Relaxed structures: P42/mnm RuO2(100) on R-3m KBiS2(10-14)

8 cells of RuO2(100) on 3 of KBiS2(10-14), with [010] along [20-2-1]; the film is strained by −0.9% and −2.1% in the plane and +2.2% along its normal. The learned potential PET-MAD placed the film on the substrate, for up to three pairs of terminations. DFT then relaxed up to 6 Å on each side of the interface, with the rest of the substrate held and the rest of the film rigid, and the same atoms of each slab alone.

The interface (21 Bi, 21 K, 96 O, 48 Ru and 42 S atoms), relaxed in r2SCAN+rVV10:
228
Lattice="0 8.7516 0 -12.3236 0 0 0 0 48" pbc="T T F"
K -12.32 5.927 7.199
K -8.212 5.927 7.199
K -4.104 5.927 7.199
S -10.271 8.368 7.301
S -6.163 8.368 7.301
S -2.055 8.368 7.301
Bi -8.219 1.424 7.494
Bi -4.111 1.424 7.494
Bi -0.003 1.424 7.494
S -10.269 3.549 7.548
S -6.161 3.549 7.548
S -2.053 3.549 7.548
S -12.321 1.493 10.101
S -8.214 1.493 10.101
S -4.106 1.493 10.101
Bi -10.268 3.572 10.222
Bi -6.16 3.572 10.222
Bi -2.052 3.572 10.222
S -12.322 5.46 10.443
S -8.214 5.46 10.443
S -4.106 5.46 10.443
K -10.266 7.834 10.354
K -6.158 7.834 10.354
K -2.05 7.834 10.354
S -10.27 3.449 13.202
S -6.162 3.449 13.202
S -2.054 3.449 13.202
K -8.216 1.039 13.345
K -4.108 1.039 13.345
K 0 1.039 13.345
Bi -8.216 5.415 13.345
Bi -4.108 5.415 13.345
Bi 0 5.415 13.345
S -10.27 7.381 13.488
S -6.162 7.381 13.488
S -2.054 7.381 13.488
S -8.216 5.377 16.191
S -4.108 5.377 16.191
S 0 5.377 16.191
K -10.27 2.967 16.334
K -6.162 2.967 16.334
K -2.054 2.967 16.334
Bi -10.27 7.343 16.334
Bi -6.162 7.343 16.334
Bi -2.054 7.343 16.334
S -8.216 0.557 16.478
S -4.108 0.557 16.478
S 0 0.557 16.478
S -10.27 7.305 19.181
S -6.162 7.305 19.181
S -2.054 7.305 19.181
Bi -8.216 0.519 19.324
Bi -4.108 0.519 19.324
Bi 0 0.519 19.324
K -8.216 4.895 19.324
K -4.108 4.895 19.324
K 0 4.895 19.324
S -10.27 2.486 19.467
S -6.162 2.486 19.467
S -2.054 2.486 19.467
S -0.001 0.5 22.138
S -8.203 0.5 22.212
S -4.121 0.499 22.21
Bi -10.259 2.491 22.306
Bi -2.063 2.489 22.305
K -6.163 6.815 22.305
Bi -6.161 2.49 22.4
S -0.001 4.448 22.429
K -10.274 6.851 22.359
K -2.05 6.851 22.358
S -8.267 4.466 22.51
S -4.058 4.467 22.509
S -6.155 2.421 25.09
K -12.319 8.616 25.147
S -10.277 2.364 25.166
S -2.048 2.364 25.166
Bi -0.004 4.319 25.369
K -8.047 8.588 25.396
K -4.267 8.588 25.39
Bi -8.395 4.239 25.461
Bi -3.937 4.237 25.454
S -10.416 6.222 26.026
S -1.905 6.225 26.028
S -6.156 6.265 26.487
O -9.222 0.346 27.543
O -3.11 0.346 27.544
O -6.166 0.392 27.502
O -0.004 0.359 27.533
O -8.99 4.203 27.629
O -3.341 4.207 27.627
O -0.003 4.227 27.567
O -6.165 3.847 27.776
Ru -10.684 5.232 28.279
Ru -1.647 5.232 28.277
Ru -7.429 5.162 28.417
Ru -4.9 5.164 28.416
Ru -10.774 0.93 28.488
Ru -1.557 0.931 28.488
Ru -7.689 0.933 28.556
Ru -4.643 0.934 28.555
O -0.004 6.182 29.009
O -9.13 6.174 29.087
O -3.201 6.175 29.086
O -0.004 1.847 29.333
O -9.258 1.848 29.36
O -6.166 1.813 29.446
O -3.074 1.849 29.36
O -6.165 6.277 29.352
O -10.776 4.078 29.838
O -1.556 4.078 29.838
O -10.775 8.312 29.765
O -1.556 8.312 29.765
O -7.703 8.37 29.864
O -4.628 8.371 29.864
O -7.692 4.044 29.969
O -4.639 4.045 29.97
Ru -9.238 7.422 30.625
Ru -3.093 7.422 30.625
Ru -0.004 7.406 30.585
Ru -9.258 3.187 30.738
Ru -3.074 3.187 30.737
Ru -0.004 3.197 30.688
Ru -6.166 3.152 30.8
Ru -6.166 7.529 30.769
O -10.787 6.543 31.48
O -1.544 6.543 31.48
O -10.803 2.276 31.575
O -7.73 2.27 31.623
O -4.601 2.27 31.623
O -1.528 2.276 31.575
O -7.713 6.602 31.573
O -4.619 6.602 31.573
O -9.267 0.015 32.081
O -3.064 0.015 32.081
O -0.004 0.005 32.059
O -6.166 0.068 32.146
O -0.004 4.445 32.139
O -9.253 4.446 32.164
O -6.166 4.436 32.192
O -3.078 4.445 32.164
Ru -10.794 0.911 32.951
Ru -7.723 0.922 32.989
Ru -4.609 0.922 32.989
Ru -1.537 0.912 32.951
Ru -10.791 5.313 32.998
Ru -7.71 5.313 33.017
Ru -4.622 5.313 33.017
Ru -1.541 5.313 32.998
O -9.247 1.806 33.857
O -6.166 1.806 33.857
O -3.085 1.806 33.857
O -0.004 1.806 33.857
O -9.247 6.182 33.857
O -6.166 6.182 33.857
O -3.085 6.182 33.857
O -0.004 6.182 33.857
O -10.787 3.994 34.395
O -7.706 3.994 34.395
O -4.625 3.994 34.395
O -1.544 3.994 34.395
O -10.787 8.37 34.395
O -7.706 8.37 34.395
O -4.625 8.37 34.395
O -1.544 8.37 34.395
Ru -9.246 3.121 35.267
Ru -6.166 3.121 35.267
Ru -3.085 3.121 35.267
Ru -0.004 3.121 35.267
Ru -9.246 7.497 35.267
Ru -6.166 7.497 35.267
Ru -3.085 7.497 35.267
Ru -0.004 7.497 35.267
O -10.786 2.247 36.127
O -7.705 2.247 36.127
O -4.624 2.247 36.127
O -1.544 2.247 36.127
O -10.786 6.622 36.127
O -7.705 6.622 36.127
O -4.624 6.622 36.127
O -1.544 6.622 36.127
O -9.245 0.059 36.692
O -6.165 0.059 36.692
O -3.084 0.059 36.692
O -0.003 0.059 36.692
O -9.245 4.435 36.692
O -6.165 4.435 36.692
O -3.084 4.435 36.692
O -0.003 4.435 36.692
Ru -10.787 0.942 37.558
Ru -7.706 0.942 37.558
Ru -4.625 0.942 37.558
Ru -1.544 0.942 37.558
Ru -10.787 5.317 37.558
Ru -7.706 5.317 37.558
Ru -4.625 5.317 37.558
Ru -1.544 5.317 37.558
O -9.246 1.824 38.417
O -6.165 1.824 38.417
O -3.084 1.824 38.417
O -0.003 1.824 38.417
O -9.246 6.2 38.417
O -6.165 6.2 38.417
O -3.084 6.2 38.417
O -0.003 6.2 38.417
O -10.785 4.03 39.004
O -7.704 4.03 39.004
O -4.623 4.03 39.004
O -1.542 4.03 39.004
O -10.785 8.405 39.004
O -7.704 8.405 39.004
O -4.623 8.405 39.004
O -1.542 8.405 39.004
Ru -9.246 3.049 39.844
Ru -6.166 3.049 39.844
Ru -3.085 3.049 39.844
Ru -0.004 3.049 39.844
Ru -9.246 7.425 39.844
Ru -6.166 7.425 39.844
Ru -3.085 7.425 39.844
Ru -0.004 7.425 39.844
O -10.788 2.46 40.77
O -7.707 2.46 40.77
O -4.626 2.46 40.77
O -1.545 2.46 40.77
O -10.788 6.836 40.77
O -7.707 6.836 40.77
O -4.626 6.836 40.77
O -1.545 6.836 40.77

The strained slab of P42/mnm RuO2(100) alone (96 O and 48 Ru atoms), relaxed in r2SCAN+rVV10:
144
Lattice="0 8.7516 0 -12.3236 0 0 0 0 26.88" pbc="T T F"
O -9.247 0.319 6.773
O -6.166 0.318 6.773
O -3.085 0.319 6.773
O -0.004 0.319 6.773
O -9.247 4.694 6.773
O -6.166 4.694 6.773
O -3.085 4.694 6.773
O -0.004 4.694 6.773
Ru -10.787 0.867 7.726
Ru -7.706 0.867 7.726
Ru -4.625 0.867 7.726
Ru -1.545 0.867 7.726
Ru -10.787 5.243 7.726
Ru -7.706 5.243 7.726
Ru -4.625 5.243 7.726
Ru -1.545 5.243 7.726
O -9.247 1.851 8.566
O -6.166 1.851 8.566
O -3.085 1.851 8.566
O -0.004 1.851 8.566
O -9.247 6.227 8.566
O -6.166 6.227 8.566
O -3.085 6.227 8.566
O -0.004 6.227 8.566
O -10.787 4.014 9.153
O -7.707 4.014 9.153
O -4.626 4.014 9.153
O -1.545 4.014 9.153
O -10.787 8.39 9.153
O -7.707 8.39 9.153
O -4.626 8.39 9.153
O -1.545 8.39 9.153
Ru -9.247 3.134 10.012
Ru -6.166 3.133 10.012
Ru -3.085 3.134 10.012
Ru -0.004 3.133 10.012
Ru -9.247 7.509 10.012
Ru -6.166 7.509 10.012
Ru -3.085 7.509 10.012
Ru -0.004 7.509 10.012
O -10.787 2.239 10.872
O -7.707 2.239 10.872
O -4.626 2.239 10.872
O -1.545 2.239 10.872
O -10.787 6.615 10.872
O -7.706 6.615 10.872
O -4.626 6.615 10.872
O -1.545 6.615 10.872
O -9.247 0.048 11.441
O -6.166 0.048 11.441
O -3.085 0.048 11.441
O -0.004 0.048 11.441
O -9.247 4.423 11.441
O -6.166 4.424 11.441
O -3.085 4.424 11.441
O -0.004 4.424 11.441
Ru -10.787 0.924 12.304
Ru -7.706 0.924 12.304
Ru -4.626 0.924 12.304
Ru -1.545 0.924 12.304
Ru -10.787 5.3 12.304
Ru -7.706 5.3 12.304
Ru -4.626 5.3 12.304
Ru -1.545 5.3 12.304
O -9.247 1.805 13.169
O -6.166 1.805 13.169
O -3.085 1.805 13.169
O -0.004 1.805 13.169
O -9.247 6.181 13.169
O -6.166 6.181 13.169
O -3.085 6.181 13.169
O -0.004 6.181 13.169
O -10.787 3.993 13.707
O -7.706 3.993 13.707
O -4.625 3.993 13.707
O -1.544 3.993 13.707
O -10.787 8.369 13.707
O -7.706 8.369 13.707
O -4.625 8.369 13.707
O -1.544 8.369 13.707
Ru -9.247 3.12 14.579
Ru -6.166 3.12 14.579
Ru -3.085 3.12 14.579
Ru -0.004 3.12 14.579
Ru -9.247 7.496 14.579
Ru -6.166 7.496 14.579
Ru -3.085 7.496 14.579
Ru -0.004 7.496 14.579
O -10.786 2.246 15.439
O -7.705 2.246 15.439
O -4.625 2.246 15.439
O -1.544 2.246 15.439
O -10.786 6.622 15.439
O -7.705 6.622 15.439
O -4.625 6.622 15.439
O -1.544 6.622 15.439
O -9.246 0.059 16.004
O -6.165 0.059 16.004
O -3.084 0.059 16.004
O -0.003 0.059 16.004
O -9.246 4.435 16.004
O -6.165 4.435 16.004
O -3.084 4.435 16.004
O -0.003 4.435 16.004
Ru -10.787 0.941 16.87
Ru -7.706 0.941 16.87
Ru -4.625 0.941 16.87
Ru -1.544 0.941 16.87
Ru -10.787 5.317 16.87
Ru -7.706 5.317 16.87
Ru -4.625 5.317 16.87
Ru -1.544 5.317 16.87
O -9.246 1.824 17.729
O -6.165 1.824 17.729
O -3.084 1.824 17.729
O -0.003 1.824 17.729
O -9.246 6.199 17.729
O -6.165 6.199 17.729
O -3.084 6.199 17.729
O -0.003 6.199 17.729
O -10.785 4.029 18.316
O -7.705 4.029 18.316
O -4.624 4.029 18.316
O -1.543 4.029 18.316
O -10.785 8.405 18.316
O -7.705 8.405 18.316
O -4.624 8.405 18.316
O -1.543 8.405 18.316
Ru -9.247 3.049 19.157
Ru -6.166 3.049 19.157
Ru -3.085 3.049 19.157
Ru -0.004 3.049 19.157
Ru -9.247 7.425 19.157
Ru -6.166 7.425 19.157
Ru -3.085 7.425 19.157
Ru -0.004 7.425 19.157
O -10.788 2.46 20.083
O -7.707 2.46 20.083
O -4.626 2.46 20.083
O -1.545 2.46 20.083
O -10.788 6.836 20.083
O -7.707 6.836 20.083
O -4.626 6.836 20.083
O -1.545 6.836 20.083
